Relaxed structures from a DFT study of Zn on Si's site in SiC (P63mc); 4H polytype, on the hexagonal site of Si

They can include metastable forms, forms that only their symmetry keeps from distorting, and reference structures, such as a clean host or a free molecule. Many lattices were held, and may come from another functional. Learned potentials proposed many of the starting structures, and made any amorphous part.

A supercell with the defect (80 C, 79 Si and 1 Zn atoms, charge -1, net moment 1 μB), relaxed in HSE06:
160
Lattice="-6.1558 10.6622 0 7.6948 -2.6655 -10.0772 -12.3116 -5.3311 0" pbc="T T T"
Si -4.605 2.679 -10.066
Si -1.552 2.682 -10.065
Si -3.076 5.315 -10.058
C -6.157 -5.331 -8.191
C -3.076 -5.332 -8.192
C -7.695 -2.666 -8.189
C -4.615 -2.664 -8.191
C -1.537 -2.664 -8.191
C 1.539 -2.663 -8.186
C 4.616 -2.666 -8.191
C -9.234 0 -8.187
C -6.159 0 -8.193
C -3.076 0.005 -8.195
C 0 0.002 -8.188
C 3.074 0.002 -8.194
C -10.774 2.667 -8.188
C -7.697 2.661 -8.193
C -4.631 2.659 -8.165
C -1.525 2.661 -8.165
C 1.541 2.665 -8.186
C -6.152 5.332 -8.193
C -3.076 5.349 -8.162
C 0.001 5.332 -8.186
Si -4.617 -6.218 -7.553
Si -6.157 -3.556 -7.56
Si -3.075 -3.556 -7.562
Si 0 -3.556 -7.559
Si -7.695 -0.889 -7.559
Si -4.616 -0.882 -7.571
Si -1.541 -0.886 -7.561
Si 1.536 -0.888 -7.559
Si 4.61 -0.891 -7.565
Si -9.235 1.778 -7.558
Si -6.16 1.775 -7.552
Si -3.078 1.782 -7.557
Si 3.078 1.776 -7.558
Si -7.688 4.438 -7.567
Si -4.614 4.441 -7.555
Si -1.541 4.443 -7.553
Si 1.538 4.442 -7.557
Si -0.002 7.109 -7.557
Si 0.002 1.776 -7.549
Si -3.079 7.112 -7.547
C -7.711 -6.226 -5.687
C -9.235 -3.555 -5.662
C -6.16 -3.557 -5.669
C -3.074 -3.557 -5.672
C -10.773 -0.889 -5.66
C -7.697 -0.89 -5.663
C -4.618 -0.877 -5.682
C -1.541 -0.889 -5.664
C 1.532 -0.89 -5.664
C -12.314 1.779 -5.661
C -9.237 1.778 -5.662
C -6.16 1.771 -5.657
C -3.076 1.777 -5.658
C 0.004 1.775 -5.653
C -10.774 4.446 -5.664
C -7.681 4.433 -5.687
C -4.614 4.441 -5.658
C -1.537 4.444 -5.656
C -6.157 7.106 -5.663
C -3.082 7.11 -5.654
Si -4.615 -2.667 -5.069
Si -6.173 -5.339 -5.029
Si -10.77 -2.666 -5.036
Si -7.692 -2.668 -5.037
Si -1.541 -2.668 -5.039
Si -12.31 0.005 -5.037
Si -9.234 0.003 -5.039
Si -6.157 -0.003 -5.041
Si -3.078 0.001 -5.04
Si -0.002 -0.001 -5.036
Si 3.075 -0.004 -5.039
Si -10.774 2.676 -5.036
Si -7.694 2.668 -5.041
Si -4.617 2.663 -5.039
Si -1.536 2.667 -5.038
Si -9.218 5.324 -5.037
Si -6.154 5.327 -5.038
Si -3.077 5.332 -5.037
Si -4.62 7.997 -5.037
Si -1.543 8.002 -5.037
C -4.609 -2.483 -3.224
C -6.158 0.004 -3.15
C -7.685 2.656 -3.15
C -12.44 5.277 -3.205
C -9.105 5.289 -3.211
C -9.267 -5.33 -3.15
C -10.775 -2.665 -3.147
C -7.703 -2.669 -3.148
C -12.307 0.004 -3.148
C -9.236 0.001 -3.148
C -3.07 0.013 -3.149
C -0.009 -0.002 -3.147
C -13.862 2.649 -3.148
C -10.774 2.676 -3.148
C -4.614 2.66 -3.148
C -1.535 2.67 -3.147
C -6.125 5.33 -3.149
C -3.069 5.325 -3.147
C -7.687 7.994 -3.15
C -4.619 7.994 -3.148
Si -7.703 -4.464 -2.53
Si -10.783 -4.444 -2.52
Si -12.309 -1.771 -2.52
Si -9.235 -1.777 -2.519
Si -6.173 -1.785 -2.505
Si -3.057 -1.772 -2.511
Si -13.85 0.886 -2.521
Si -10.771 0.902 -2.521
Si -7.699 0.889 -2.516
Si -4.614 0.885 -2.518
Si -1.536 0.895 -2.518
Si -15.392 3.555 -2.524
Si -12.329 3.574 -2.532
Si -9.227 3.575 -2.527
Si -6.151 3.556 -2.522
Si -3.076 3.552 -2.52
Zn -10.78 6.138 -2.482
Si -7.683 6.205 -2.528
Si -4.605 6.217 -2.52
Si -6.155 8.883 -2.519
C -10.775 -4.442 -0.623
C -12.31 -1.775 -0.624
C -9.233 -1.775 -0.623
C -6.153 -1.777 -0.618
C -13.849 0.889 -0.623
C -10.77 0.894 -0.624
C -7.694 0.891 -0.622
C -4.616 0.887 -0.623
C -1.538 0.89 -0.622
C -15.39 3.554 -0.627
C -12.313 3.562 -0.626
C -9.231 3.565 -0.626
C -6.154 3.555 -0.625
C -3.077 3.554 -0.623
C -13.853 6.218 -0.625
C -7.691 6.219 -0.624
C -4.613 6.22 -0.622
C -9.232 8.884 -0.619
C -6.154 8.885 -0.621
C -10.773 6.231 -0.474
Si -10.772 -2.666 -0.003
Si -7.692 -2.672 -0.005
Si -12.31 0.003 -0.004
Si -9.234 0.002 -0.003
Si -6.156 -0.003 0
Si -3.079 -0.005 -0.001
Si 0 -0.001 0
Si -13.847 2.672 -0.008
Si -10.773 2.678 -0.012
Si -7.7 2.673 -0.005
Si -4.62 2.666 -0.004
Si -1.538 2.666 -0.001
Si -15.386 5.33 -0.006
Si -6.159 5.332 -0.003
Si -3.077 5.332 -0.002
Si -7.696 7.991 -0.003
Si -4.615 7.997 -0.002
